Relaxed structures: Fm-3m Ag(111) on Fddd Ag2SeO4(001)

4 cells of Ag(111) on 1 of Ag2SeO4(001), with [1-10] along [100]; the film is strained by +3.9% and +3.2% in the plane and −2.6% along its normal. The learned potential PET-MAD placed the film on the substrate, for up to three pairs of terminations. DFT then relaxed up to 6 Å on each side of the interface, with the rest of the substrate held and the rest of the film rigid, and the same atoms of each slab alone.

The interface (Ag34O28Se7), relaxed in r2SCAN+rVV10:
69
Lattice="5.9573 0 0 -2.9787 5.1951 0 0 0 46.08" pbc="T T F"
O 0.94 1.032 6.942
O 2.039 4.182 6.938
Se 0 0.008 7.837
Ag 2.904 1.873 7.935
Ag 0.074 3.35 7.931
O 4.977 0.986 8.783
O -2 4.221 8.779
O 2.433 1.611 10.266
O 0.542 3.586 10.267
Ag 4.515 0.735 11.128
Ag -1.539 4.465 11.126
Se 1.488 2.599 11.204
O 0.554 1.604 12.147
O 2.425 3.591 12.147
O 3.914 0.993 13.466
O -0.936 4.202 13.466
Se 2.979 0 14.422
Ag 0 1.893 14.422
Ag 2.979 3.302 14.422
O 2.043 0.993 15.378
O 0.936 4.202 15.378
O -0.554 1.604 16.697
O 3.532 3.591 16.697
Ag 1.489 0.704 17.653
Se -1.489 2.598 17.653
Ag 1.489 4.491 17.653
O 3.532 1.604 18.609
O -0.554 3.591 18.609
O 0.936 0.993 19.928
O 2.043 4.202 19.928
Se 0 0 20.884
Ag 2.979 1.893 20.884
Ag 0 3.302 20.884
O 5.022 0.993 21.84
O -2.043 4.202 21.84
O 2.425 1.604 23.159
O 0.554 3.591 23.159
Ag 4.561 0.684 24.036
Ag -1.583 4.511 24.036
Se 1.489 2.597 24.129
O 0.593 1.593 25.104
O 2.384 3.6 25.104
O 3.703 1.194 26.125
O -0.726 3.995 26.125
Se -0.002 5.192 26.999
Ag 3.179 3.295 27.548
Ag -0.213 1.898 27.564
O 1.828 0.698 27.992
O 1.147 4.493 27.993
Ag 5.931 0.015 29.934
Ag 1.464 2.613 29.958
Ag 4.445 2.612 29.978
Ag 2.956 0.016 30.143
Ag -0.023 1.731 32.241
Ag 2.939 1.764 32.289
Ag -1.546 4.337 32.284
Ag 1.481 4.327 32.28
Ag 1.444 0.875 34.556
Ag 4.423 0.875 34.556
Ag -0.045 3.473 34.556
Ag 2.934 3.473 34.556
Ag 2.934 0.004 36.84
Ag 5.913 0.004 36.84
Ag 1.445 2.601 36.84
Ag 4.424 2.601 36.84
Ag -0.045 1.734 39.125
Ag 2.934 1.734 39.125
Ag -1.534 4.331 39.125
Ag 1.445 4.331 39.125

The strained slab of Fm-3m Ag(111) alone (Ag20), relaxed in r2SCAN+rVV10:
20
Lattice="5.9573 0 0 -2.9787 5.1951 0 0 0 22.4" pbc="T T F"
Ag 2.939 0.022 6.635
Ag 5.918 0.018 6.635
Ag 1.447 2.618 6.634
Ag 4.429 2.619 6.636
Ag -0.037 1.742 8.915
Ag 2.941 1.747 8.915
Ag -1.528 4.34 8.916
Ag 1.454 4.34 8.915
Ag 1.453 0.869 11.196
Ag 4.431 0.869 11.196
Ag -0.037 3.467 11.196
Ag 2.942 3.467 11.196
Ag 1.454 2.595 13.481
Ag 4.432 2.595 13.481
Ag -0.036 5.193 13.481
Ag 2.943 5.193 13.481
Ag -0.036 1.728 15.766
Ag 2.943 1.728 15.766
Ag -1.525 4.325 15.766
Ag 1.453 4.325 15.766
